Relaxed structures from a DFT study of Pt(MeCp)(CH3) adsorbed on Si-terminated PtSi(011) (axes b < a < c)

They can include metastable forms and reference structures, such as a clean host or a free molecule. Learned potentials proposed many of the starting structures, and made any amorphous part.

A slab (C7H10Pt49Si48), relaxed in rev-vdW-DF2 with the first 48 atoms held:
114
Lattice="13.2958 0 0 -5.9615 11.8844 0 0 0 27.5" pbc="T T F"
Si 6.135 1.099 6
Si 12.101 1.52 6
Si 1.321 4.07 6
Si 7.286 4.491 6
Si -3.494 7.041 6
Si 2.472 7.462 6
Si 4.988 10.012 6
Si -2.342 10.433 6
Pt 3.877 0.831 6.859
Pt 8.06 2.352 6.859
Pt -0.938 3.802 6.859
Pt 3.245 5.323 6.859
Pt 7.544 6.773 6.859
Pt -1.569 8.294 6.859
Pt 2.729 9.744 6.859
Pt 6.912 11.265 6.859
Pt 10.164 0.376 7.21
Pt 1.167 1.826 7.21
Pt 5.35 3.347 7.21
Pt 9.648 4.797 7.21
Pt 0.535 6.318 7.21
Pt 4.834 7.768 7.21
Pt -4.279 9.289 7.21
Pt 0.019 10.739 7.21
Si 7.906 0.108 8.069
Si 10.422 2.658 8.069
Si 3.091 3.079 8.069
Si 5.607 5.629 8.069
Si -1.723 6.051 8.069
Si 0.793 8.601 8.069
Si 6.758 9.022 8.069
Si -4.021 11.572 8.069
Si 4.608 0.151 9.099
Si 7.124 2.701 9.099
Si -0.206 3.122 9.099
Si 2.31 5.672 9.099
Si 8.275 6.093 9.099
Si -2.505 8.643 9.099
Si 3.461 9.065 9.099
Si 5.977 11.615 9.099
Pt 0.567 0.984 9.958
Pt 4.866 2.433 9.958
Pt 9.049 3.955 9.958
Pt 0.051 5.405 9.958
Pt 4.234 6.926 9.958
Pt 8.533 8.376 9.958
Pt -0.58 9.897 9.958
Pt 3.719 11.347 9.958
Pt 6.953 0.477 10.267
Pt 11.173 1.967 10.272
Pt 2.138 3.444 10.263
Pt 6.368 4.93 10.262
Pt -2.678 6.41 10.261
Pt 1.542 7.911 10.26
Pt 5.805 9.386 10.258
Pt -3.282 10.883 10.28
Si 2.848 1.3 11.121
Si 8.941 1.641 11.131
Si -1.969 4.27 11.121
Si 4.137 4.595 11.109
Si 6.574 7.226 11.085
Si -0.692 7.583 11.117
Si 1.691 10.217 11.13
Si 7.776 10.574 11.155
Si -0.445 1.202 12.288
Si 5.534 1.666 12.306
Si 8.032 4.203 12.296
Si 0.705 4.61 12.285
Si 3.172 7.142 12.267
Si 9.224 7.588 12.265
Si -1.576 10.147 12.292
Si 4.372 10.571 12.257
Pt 5.151 8.33 12.904
Pt 1.533 2.417 13.024
Pt 10.021 5.398 13.041
Pt 0.888 6.919 13.045
Pt 10.527 0.982 13.052
Pt 5.716 3.973 13.106
Pt -3.906 9.894 13.081
Pt 0.407 11.355 13.06
Pt 3.589 0.433 13.199
Pt 7.837 1.917 13.217
Pt -1.242 3.394 13.201
Pt 3.019 4.852 13.182
Pt 7.27 6.403 13.225
Pt -1.791 7.846 13.203
Pt 2.432 9.346 13.209
Pt 6.659 10.825 13.271
Si 4.977 6.158 14.099
Si 1.313 0.189 14.16
Si 3.817 2.72 14.185
Si 9.777 3.152 14.167
Si -1.011 5.681 14.18
Si 7.542 8.641 14.154
Si 0.139 9.102 14.15
Si 2.692 11.631 14.192
Pt 5.726 9.403 15.425
H 2.292 6.411 15.847
C 4.572 6.453 15.971
C 3.177 6.932 16.212
H 4.764 5.456 16.415
H 7.625 10.929 16.529
C 5.423 7.503 16.64
H 2.007 9.907 16.827
C 3.178 8.108 16.9
C 6.693 10.488 16.906
H 6.435 7.281 16.978
H 1.058 8.42 17.095
C 4.561 8.464 17.207
H 5.996 11.293 17.188
C 2.006 8.923 17.33
H 6.91 9.848 17.773
H 4.829 9.15 18.01
H 2.036 9.117 18.414

A slab (C7H10Pt49Si48), relaxed in rev-vdW-DF2 with the first 48 atoms held:
114
Lattice="13.2958 0 0 -5.9615 11.8844 0 0 0 27.5" pbc="T T F"
Si 6.135 1.099 6
Si 12.101 1.52 6
Si 1.321 4.07 6
Si 7.286 4.491 6
Si -3.494 7.041 6
Si 2.472 7.462 6
Si 4.988 10.012 6
Si -2.342 10.433 6
Pt 3.877 0.831 6.859
Pt 8.06 2.352 6.859
Pt -0.938 3.802 6.859
Pt 3.245 5.323 6.859
Pt 7.544 6.773 6.859
Pt -1.569 8.294 6.859
Pt 2.729 9.744 6.859
Pt 6.912 11.265 6.859
Pt 10.164 0.376 7.21
Pt 1.167 1.826 7.21
Pt 5.35 3.347 7.21
Pt 9.648 4.797 7.21
Pt 0.535 6.318 7.21
Pt 4.834 7.768 7.21
Pt -4.279 9.289 7.21
Pt 0.019 10.739 7.21
Si 7.906 0.108 8.069
Si 10.422 2.658 8.069
Si 3.091 3.079 8.069
Si 5.607 5.629 8.069
Si -1.723 6.051 8.069
Si 0.793 8.601 8.069
Si 6.758 9.022 8.069
Si -4.021 11.572 8.069
Si 4.608 0.151 9.099
Si 7.124 2.701 9.099
Si -0.206 3.122 9.099
Si 2.31 5.672 9.099
Si 8.275 6.093 9.099
Si -2.505 8.643 9.099
Si 3.461 9.065 9.099
Si 5.977 11.615 9.099
Pt 0.567 0.984 9.958
Pt 4.866 2.433 9.958
Pt 9.049 3.955 9.958
Pt 0.051 5.405 9.958
Pt 4.234 6.926 9.958
Pt 8.533 8.376 9.958
Pt -0.58 9.897 9.958
Pt 3.719 11.347 9.958
Pt 5.801 9.379 10.249
Pt 6.95 0.477 10.269
Pt 11.174 1.97 10.264
Pt 2.141 3.441 10.254
Pt 6.358 4.94 10.259
Pt -2.681 6.418 10.27
Pt 1.54 7.913 10.268
Pt -3.259 10.883 10.29
Si 2.857 1.302 11.128
Si 8.942 1.634 11.121
Si -1.955 4.273 11.12
Si 4.126 4.616 11.122
Si 6.505 7.24 11.125
Si -0.697 7.595 11.121
Si 1.684 10.219 11.124
Si 7.801 10.541 11.101
Si -0.464 1.243 12.232
Si 5.496 1.666 12.297
Si 8.02 4.213 12.297
Si 0.712 4.65 12.274
Si 3.208 7.184 12.287
Si 9.179 7.622 12.304
Si -1.643 10.171 12.298
Si 4.322 10.576 12.29
Pt 1.532 2.461 12.993
Pt 10.009 5.387 13.044
Pt 5.176 8.381 13.027
Pt 0.342 11.367 13.035
Pt 10.512 1.01 13.077
Pt 5.709 3.97 13.064
Pt 0.884 6.957 13.052
Pt -3.961 9.942 13.138
Pt 6.625 10.82 13.119
Pt 7.82 1.918 13.205
Pt -1.212 3.394 13.237
Pt 3.008 4.896 13.196
Pt 7.227 6.389 13.221
Pt -1.831 7.876 13.192
Pt 2.385 9.357 13.214
Pt 3.539 0.474 13.262
Si 1.207 0.261 14.137
Si 9.806 3.138 14.137
Si -1.004 5.706 14.091
Si 7.437 8.694 14.127
Si 3.789 2.757 14.17
Si 4.939 6.133 14.184
Si 0.109 9.119 14.196
Si 2.619 11.64 14.157
Pt 12.608 1.064 15.256
C 9.863 3.101 16.088
H 7.31 10.556 16.306
H 8.819 3.126 16.442
H 10.469 5.274 16.394
C 10.618 1.88 16.522
C 10.732 4.224 16.529
H 10.143 0.908 16.642
C 7.019 11.525 16.731
H 0.65 4.357 16.831
C -1.394 3.754 17.048
C 11.83 2.292 17.096
H 6.075 11.402 17.284
H -5.484 11.869 17.411
C -0.209 4.538 17.501
H -0.414 5.617 17.504
H 12.412 1.723 17.818
H 0.105 4.239 18.514

A slab (C7H10Pt49Si48), relaxed in rev-vdW-DF2 with the first 48 atoms held:
114
Lattice="13.2958 0 0 -5.9615 11.8844 0 0 0 27.5" pbc="T T F"
Si 6.135 1.099 6
Si 12.101 1.52 6
Si 1.321 4.07 6
Si 7.286 4.491 6
Si -3.494 7.041 6
Si 2.472 7.462 6
Si 4.988 10.012 6
Si -2.342 10.433 6
Pt 3.877 0.831 6.859
Pt 8.06 2.352 6.859
Pt -0.938 3.802 6.859
Pt 3.245 5.323 6.859
Pt 7.544 6.773 6.859
Pt -1.569 8.294 6.859
Pt 2.729 9.744 6.859
Pt 6.912 11.265 6.859
Pt 10.164 0.376 7.21
Pt 1.167 1.826 7.21
Pt 5.35 3.347 7.21
Pt 9.648 4.797 7.21
Pt 0.535 6.318 7.21
Pt 4.834 7.768 7.21
Pt -4.279 9.289 7.21
Pt 0.019 10.739 7.21
Si 7.906 0.108 8.069
Si 10.422 2.658 8.069
Si 3.091 3.079 8.069
Si 5.607 5.629 8.069
Si -1.723 6.051 8.069
Si 0.793 8.601 8.069
Si 6.758 9.022 8.069
Si -4.021 11.572 8.069
Si 4.608 0.151 9.099
Si 7.124 2.701 9.099
Si -0.206 3.122 9.099
Si 2.31 5.672 9.099
Si 8.275 6.093 9.099
Si -2.505 8.643 9.099
Si 3.461 9.065 9.099
Si 5.977 11.615 9.099
Pt 0.567 0.984 9.958
Pt 4.866 2.433 9.958
Pt 9.049 3.955 9.958
Pt 0.051 5.405 9.958
Pt 4.234 6.926 9.958
Pt 8.533 8.376 9.958
Pt -0.58 9.897 9.958
Pt 3.719 11.347 9.958
Pt 6.952 0.467 10.262
Pt 11.171 1.969 10.259
Pt 2.136 3.442 10.262
Pt 6.347 4.941 10.279
Pt -2.675 6.419 10.267
Pt 1.545 7.91 10.271
Pt 5.805 9.386 10.262
Pt -3.26 10.873 10.262
Si 2.905 1.285 11.083
Si 8.937 1.642 11.117
Si -1.978 4.274 11.133
Si 6.516 7.242 11.12
Si -0.687 7.583 11.129
Si 1.698 10.211 11.121
Si 7.805 10.538 11.106
Si 4.107 4.633 11.154
Si -0.492 1.202 12.267
Si 5.563 1.644 12.261
Si 8.06 4.202 12.296
Si 0.706 4.626 12.26
Si 3.222 7.142 12.29
Si 9.202 7.61 12.305
Si -1.592 10.146 12.292
Si 4.372 10.551 12.284
Pt 1.488 2.385 12.92
Pt 10.518 0.977 13.04
Pt 0.898 6.925 13.05
Pt 5.201 8.357 13.022
Pt 0.394 11.341 13.044
Pt 5.728 3.953 13.076
Pt 10.037 5.414 13.06
Pt -3.91 9.917 13.105
Pt 3.606 0.46 13.22
Pt 7.843 1.904 13.205
Pt -1.237 3.406 13.214
Pt 7.258 6.375 13.198
Pt -1.792 7.863 13.214
Pt 2.426 9.335 13.202
Pt 6.686 10.793 13.178
Pt 2.992 4.878 13.27
Si 1.313 0.21 14.101
Si 3.888 2.703 14.136
Si 9.772 3.156 14.174
Si -0.979 5.695 14.185
Si 4.983 6.13 14.161
Si 7.485 8.663 14.185
Si 0.149 9.095 14.171
Si 2.66 11.623 14.177
Pt 2.102 3.427 15.445
H 11.908 0.585 15.746
C 0.88 0.472 15.979
C -0.488 1.04 16.159
H -4.971 11.333 16.386
H 3.716 0.506 16.48
H 3.991 4.985 16.519
C 1.783 1.442 16.705
C -0.417 2.223 16.82
C 3.03 4.597 16.884
H -1.253 2.884 17.044
H 2.34 5.44 17.056
C 0.968 2.492 17.194
C 3.1 0.989 17.255
H 3.674 1.815 17.694
H 3.187 4.04 17.818
H 2.922 0.238 18.045
H 1.244 3.143 18.023

A slab (C7H10Pt49Si48), relaxed in rev-vdW-DF2 with the first 48 atoms held:
114
Lattice="13.2958 0 0 -5.9615 11.8844 0 0 0 27.5" pbc="T T F"
Si 6.135 1.099 6
Si 12.101 1.52 6
Si 1.321 4.07 6
Si 7.286 4.491 6
Si -3.494 7.041 6
Si 2.472 7.462 6
Si 4.988 10.012 6
Si -2.342 10.433 6
Pt 3.877 0.831 6.859
Pt 8.06 2.352 6.859
Pt -0.938 3.802 6.859
Pt 3.245 5.323 6.859
Pt 7.544 6.773 6.859
Pt -1.569 8.294 6.859
Pt 2.729 9.744 6.859
Pt 6.912 11.265 6.859
Pt 10.164 0.376 7.21
Pt 1.167 1.826 7.21
Pt 5.35 3.347 7.21
Pt 9.648 4.797 7.21
Pt 0.535 6.318 7.21
Pt 4.834 7.768 7.21
Pt -4.279 9.289 7.21
Pt 0.019 10.739 7.21
Si 7.906 0.108 8.069
Si 10.422 2.658 8.069
Si 3.091 3.079 8.069
Si 5.607 5.629 8.069
Si -1.723 6.051 8.069
Si 0.793 8.601 8.069
Si 6.758 9.022 8.069
Si -4.021 11.572 8.069
Si 4.608 0.151 9.099
Si 7.124 2.701 9.099
Si -0.206 3.122 9.099
Si 2.31 5.672 9.099
Si 8.275 6.093 9.099
Si -2.505 8.643 9.099
Si 3.461 9.065 9.099
Si 5.977 11.615 9.099
Pt 0.567 0.984 9.958
Pt 4.866 2.433 9.958
Pt 9.049 3.955 9.958
Pt 0.051 5.405 9.958
Pt 4.234 6.926 9.958
Pt 8.533 8.376 9.958
Pt -0.58 9.897 9.958
Pt 3.719 11.347 9.958
Pt 6.954 0.47 10.26
Pt 11.174 1.964 10.253
Pt 2.129 3.442 10.265
Pt 6.365 4.936 10.277
Pt -2.677 6.42 10.287
Pt 1.541 7.917 10.258
Pt 5.81 9.382 10.267
Pt -3.265 10.881 10.264
Si 2.848 1.301 11.094
Si 8.945 1.637 11.127
Si -1.984 4.268 11.114
Si 4.128 4.617 11.111
Si 6.525 7.24 11.124
Si -0.695 7.594 11.131
Si 1.706 10.215 11.125
Si 7.804 10.547 11.122
Si 0.736 4.598 12.239
Si -0.413 1.205 12.287
Si 5.559 1.635 12.295
Si 8.077 4.188 12.301
Si 3.292 7.182 12.276
Si 9.256 7.565 12.296
Si -1.554 10.111 12.299
Si 4.411 10.553 12.291
Pt 10.553 0.972 13.028
Pt 0.974 6.922 12.953
Pt -3.865 9.873 13.033
Pt 1.549 2.449 13.104
Pt 5.731 3.933 13.079
Pt 10.057 5.371 13.116
Pt 5.257 8.37 13.062
Pt 0.411 11.335 13.062
Pt 3.588 0.437 13.174
Pt 7.853 1.894 13.221
Pt -1.222 3.38 13.168
Pt 3.045 4.89 13.207
Pt 7.293 6.359 13.192
Pt 2.466 9.345 13.201
Pt 6.713 10.795 13.211
Pt -1.739 7.81 13.268
Si 1.305 0.165 14.103
Si 3.797 2.744 14.135
Si 5.007 6.121 14.142
Si 0.197 9.055 14.127
Si 9.805 3.119 14.162
Si -0.928 5.651 14.171
Si 7.53 8.652 14.194
Si 2.693 11.63 14.188
Pt 1.022 4.849 15.242
C 3.649 2.804 16.082
H 0.477 7.3 16.183
H 2.988 0.653 16.428
C 2.74 1.711 16.522
H 4.675 2.761 16.484
C 2.905 4.054 16.477
H 3.43 4.988 16.673
C 0.738 6.347 16.662
H -0.477 1.61 16.751
C 1.565 2.208 17.003
C 1.663 3.671 17.044
H 1.699 6.457 17.187
C 0.363 1.447 17.448
H -0.052 6.07 17.375
H 0.56 0.368 17.492
H 1.132 4.231 17.815
H 0.025 1.783 18.442

A slab (C7H10Pt49Si48), relaxed in rev-vdW-DF2 with the first 48 atoms held:
114
Lattice="13.2958 0 0 -5.9615 11.8844 0 0 0 27.5" pbc="T T F"
Si 6.135 1.099 6
Si 12.101 1.52 6
Si 1.321 4.07 6
Si 7.286 4.491 6
Si -3.494 7.041 6
Si 2.472 7.462 6
Si 4.988 10.012 6
Si -2.342 10.433 6
Pt 3.877 0.831 6.859
Pt 8.06 2.352 6.859
Pt -0.938 3.802 6.859
Pt 3.245 5.323 6.859
Pt 7.544 6.773 6.859
Pt -1.569 8.294 6.859
Pt 2.729 9.744 6.859
Pt 6.912 11.265 6.859
Pt 10.164 0.376 7.21
Pt 1.167 1.826 7.21
Pt 5.35 3.347 7.21
Pt 9.648 4.797 7.21
Pt 0.535 6.318 7.21
Pt 4.834 7.768 7.21
Pt -4.279 9.289 7.21
Pt 0.019 10.739 7.21
Si 7.906 0.108 8.069
Si 10.422 2.658 8.069
Si 3.091 3.079 8.069
Si 5.607 5.629 8.069
Si -1.723 6.051 8.069
Si 0.793 8.601 8.069
Si 6.758 9.022 8.069
Si -4.021 11.572 8.069
Si 4.608 0.151 9.099
Si 7.124 2.701 9.099
Si -0.206 3.122 9.099
Si 2.31 5.672 9.099
Si 8.275 6.093 9.099
Si -2.505 8.643 9.099
Si 3.461 9.065 9.099
Si 5.977 11.615 9.099
Pt 0.567 0.984 9.958
Pt 4.866 2.433 9.958
Pt 9.049 3.955 9.958
Pt 0.051 5.405 9.958
Pt 4.234 6.926 9.958
Pt 8.533 8.376 9.958
Pt -0.58 9.897 9.958
Pt 3.719 11.347 9.958
Pt 2.137 3.445 10.249
Pt 6.949 0.471 10.262
Pt 11.18 1.956 10.264
Pt 6.36 4.94 10.262
Pt -2.676 6.418 10.254
Pt 1.545 7.911 10.272
Pt 5.801 9.389 10.264
Pt -3.273 10.882 10.267
Si 2.841 1.301 11.109
Si 8.946 1.632 11.095
Si -1.939 4.259 11.105
Si 4.125 4.614 11.113
Si 6.505 7.247 11.122
Si -0.692 7.594 11.123
Si 1.694 10.215 11.125
Si 7.788 10.557 11.125
Si -0.475 1.237 12.29
Si 5.509 1.653 12.279
Si 8.022 4.204 12.283
Si 0.714 4.632 12.295
Si 3.221 7.176 12.292
Si 9.194 7.595 12.271
Si -1.589 10.142 12.284
Si 4.363 10.57 12.297
Pt 1.526 2.426 12.999
Pt 10.02 5.392 12.971
Pt 5.203 8.382 13.041
Pt -3.92 9.898 13.045
Pt 0.38 11.355 13.041
Pt 10.503 0.989 13.103
Pt 5.716 3.957 13.058
Pt 0.889 6.93 13.076
Pt 3.56 0.428 13.194
Pt 7.823 1.896 13.164
Pt -1.237 3.433 13.233
Pt 3.021 4.875 13.191
Pt 7.239 6.378 13.206
Pt -1.8 7.866 13.218
Pt 2.411 9.343 13.21
Pt 6.666 10.833 13.203
Si 9.771 3.169 14.087
Si 1.278 0.18 14.156
Si 3.8 2.713 14.155
Si -1.033 5.753 14.173
Si 4.959 6.127 14.17
Si 7.474 8.675 14.16
Si 0.131 9.11 14.18
Si 2.642 11.632 14.169
H 1.548 4.923 15.656
H 1.049 3.212 15.832
H 8.225 3.497 15.94
C 9.334 3.553 15.935
H 9.423 5.833 15.917
C 0.885 4.235 16.201
Pt -1.108 4.696 16.159
C 9.813 4.911 16.347
H 9.834 1.567 16.948
C 9.926 2.652 16.966
H 1.123 4.288 17.281
C 10.493 4.827 17.571
C 10.593 3.39 17.9
H -2.576 6.917 18.04
C -2.575 5.944 18.548
H 11.111 2.998 18.776
H -1.624 5.831 19.087
H 9.911 5.946 19.297
